Relaxed crystal structures

LaHfFe2 (I4/mmm), relaxed in r2SCAN:
{"group": "I4/mmm", "cell": {"a": 3.681, "c": 24.573}, "sites": [["La", "4e", 0, 0, 0.1972], ["Hf", "4e", 0, 0, 0.4061], ["Fe", "4c", 0, 0.5, 0], ["Fe", "4e", 0, 0, 0.0642]]}

LaHfFe2 (Pmm2), relaxed in r2SCAN:
{"group": "Pmm2", "cell": {"a": 4.893, "b": 5.071, "c": 13.307}, "sites": [["Hf", "1a", 0, 0, 0], ["Fe", "2h", 0.5, 0.2539, 0.0439], ["Hf", "1b", 0, 0.5, 0.1196], ["Fe", "2e", 0.2544, 0, 0.1828], ["Hf", "1d", 0.5, 0.5, 0.2474], ["Fe", "2g", 0, 0.2467, 0.3124], ["Hf", "1c", 0.5, 0, 0.38], ["Fe", "2f", 0.2457, 0.5, 0.4362], ["La", "1a", 0, 0, 0.5549], ["La", "1d", 0.5, 0.5, 0.6126], ["La", "1b", 0, 0.5, 0.8605], ["La", "1c", 0.5, 0, 0.8143]]}

LaHfFe2 (P2/m), relaxed in r2SCAN:
{"group": "P2/m", "cell": {"a": 5.023, "b": 5.088, "c": 12.82, "beta": 95.31}, "sites": [["Fe", "1a", 0, 0, 0], ["Fe", "1d", 0.5, 0, 0], ["Hf", "2n", 0.7657, 0.5, 0.0669], ["Fe", "4o", 0.2791, 0.2466, 0.1374], ["Hf", "2m", 0.7886, 0, 0.1967], ["Fe", "2n", 0.0573, 0.5, 0.2555], ["La", "2n", 0.6305, 0.5, 0.3584], ["La", "2m", 0.2433, 0, 0.3852]]}

LaHfFe2 (Pmmn), relaxed in r2SCAN:
{"group": "Pmmn", "origin": 2, "cell": {"a": 3.593, "b": 4.024, "c": 11.378}, "sites": [["Hf", "2a", 0.25, 0.25, 0.0857], ["Fe", "2a", 0.25, 0.25, 0.8459], ["Fe", "2b", 0.25, 0.75, 0.7311], ["La", "2b", 0.25, 0.75, 0.3734]]}

LaHfFe2 (P3m1), relaxed in r2SCAN:
{"group": "P3m1", "cell": {"a": 4.917, "c": 16.21}, "sites": [["Fe", "3d", 0.5015, 0.4985, 0], ["Hf", "1a", 0, 0, 0.0955], ["Hf", "1a", 0, 0, 0.9157], ["Fe", "1b", "1/3", "2/3", 0.1281], ["Hf", "1c", "2/3", "1/3", 0.1566], ["Fe", "3d", 0.1668, 0.8332, 0.2535], ["Hf", "1c", "2/3", "1/3", 0.3393], ["Fe", "1a", 0, 0, 0.38], ["La", "1b", "1/3", "2/3", 0.4427], ["La", "1c", "2/3", "1/3", 0.5541], ["La", "1a", 0, 0, 0.6763], ["La", "1b", "1/3", "2/3", 0.8127]]}

LaHfFe2 (P2/m), relaxed in r2SCAN:
{"group": "P2/m", "cell": {"a": 5.012, "b": 5.024, "c": 63.208, "beta": 91.29}, "sites": [["Fe", "1a", 0, 0, 0], ["Fe", "1d", 0.5, 0, 0], ["Fe", "4o", 0.2578, 0.25, 0.0276], ["Fe", "2n", 0.0155, 0.5, 0.0552], ["Fe", "2n", 0.5156, 0.5, 0.0552], ["Fe", "4o", 0.7733, 0.25, 0.0828], ["Fe", "2m", 0.0312, 0, 0.1105], ["Fe", "2m", 0.5311, 0, 0.1105], ["Fe", "4o", 0.2891, 0.2501, 0.1381], ["Fe", "2n", 0.0467, 0.5, 0.1656], ["Fe", "2n", 0.5472, 0.5, 0.1657], ["Fe", "4o", 0.8049, 0.2496, 0.1932], ["Fe", "2m", 0.0627, 0, 0.2206], ["Fe", "2m", 0.561, 0, 0.221], ["Fe", "4o", 0.3164, 0.2479, 0.2487], ["Fe", "2n", 0.0716, 0.5, 0.2728], ["Hf", "2n", 0.7539, 0.5, 0.0138], ["Hf", "2m", 0.7616, 0, 0.0414], ["Hf", "2m", 0.2694, 0, 0.069], ["Hf", "2n", 0.2772, 0.5, 0.0966], ["Hf", "2n", 0.7851, 0.5, 0.1243], ["Hf", "2m", 0.7932, 0, 0.1519], ["Hf", "2m", 0.3015, 0, 0.1795], ["Hf", "2n", 0.31, 0.5, 0.2069], ["Hf", "2n", 0.8178, 0.5, 0.2342], ["Hf", "2m", 0.8158, 0, 0.2609], ["La", "2n", 0.6277, 0.5, 0.2945], ["La", "2m", 0.2322, 0, 0.2995], ["La", "2n", 0.2004, 0.5, 0.3451], ["La", "2m", 0.7066, 0, 0.3468], ["La", "2n", 0.7187, 0.5, 0.3889], ["La", "2m", 0.2168, 0, 0.3896], ["La", "2n", 0.2305, 0.5, 0.4331], ["La", "2m", 0.7304, 0, 0.4338], ["La", "2n", 0.7438, 0.5, 0.4778], ["La", "2m", 0.2435, 0, 0.4779]]}

LaHfFe2 (Pmm2), relaxed in r2SCAN:
{"group": "Pmm2", "cell": {"a": 4.933, "b": 27.618, "c": 7.116}, "sites": [["La", "2g", 0, 0.17, 0.4276], ["La", "2g", 0, 0.1897, 0.9007], ["La", "2g", 0, 0.3103, 0.0414], ["La", "2g", 0, 0.3304, 0.4774], ["La", "2h", 0.5, 0.2163, 0.1731], ["La", "2h", 0.5, 0.2695, 0.6904], ["Hf", "1a", 0, 0, 0], ["Hf", "1b", 0, 0.5, 0.0592], ["Hf", "1c", 0.5, 0, 0.2401], ["Hf", "1d", 0.5, 0.5, 0.3041], ["Hf", "2g", 0, 0.0831, 0.7428], ["Hf", "2g", 0, 0.4126, 0.8128], ["Hf", "2h", 0.5, 0.0884, 0.4817], ["Hf", "2h", 0.5, 0.412, 0.5486], ["Fe", "2e", 0.2506, 0, 0.6071], ["Fe", "2f", 0.249, 0.5, 0.675], ["Fe", "2g", 0, 0.0483, 0.3622], ["Fe", "2g", 0, 0.4518, 0.4306], ["Fe", "2h", 0.5, 0.0446, 0.8613], ["Fe", "2h", 0.5, 0.1314, 0.8252], ["Fe", "2h", 0.5, 0.369, 0.8892], ["Fe", "2h", 0.5, 0.4554, 0.9254], ["Fe", "4i", 0.2522, 0.4099, 0.1743], ["Fe", "4i", 0.2526, 0.0929, 0.1088]]}

HfFe2 (I4/mmm), relaxed in r2SCAN:
{"group": "I4/mmm", "cell": {"a": 3.637, "c": 13.837}, "sites": [["Hf", "4e", 0, 0, 0.3249], ["Fe", "4c", 0, 0.5, 0], ["Fe", "4e", 0, 0, 0.1162]]}

LaHfFe2 (P21/m), relaxed in r2SCAN:
{"group": "P2_1/m", "cell": {"a": 5.012, "b": 5.035, "c": 31.66, "beta": 91.98}, "sites": [["La", "2e", 0.1731, 0.25, 0.3221], ["La", "2e", 0.2277, 0.25, 0.6879], ["La", "2e", 0.2524, 0.25, 0.501], ["La", "2e", 0.7319, 0.25, 0.4159], ["La", "2e", 0.7661, 0.25, 0.5876], ["Hf", "2e", 0.0173, 0.25, 0.0827], ["Hf", "2e", 0.4597, 0.25, 0.8082], ["Hf", "2e", 0.5057, 0.25, 0.0275], ["Hf", "2e", 0.5612, 0.25, 0.2449], ["Hf", "2e", 0.9716, 0.25, 0.8626], ["Fe", "2a", 0, 0, 0], ["Fe", "2e", 0.2383, 0.25, 0.9449], ["Fe", "2e", 0.2855, 0.25, 0.1647], ["Fe", "2e", 0.6862, 0.25, 0.731], ["Fe", "2e", 0.7379, 0.25, 0.945], ["Fe", "2e", 0.7877, 0.25, 0.1656], ["Fe", "4f", 0.0521, 0.4979, 0.2209], ["Fe", "4f", 0.4763, 0.5003, 0.8899]]}
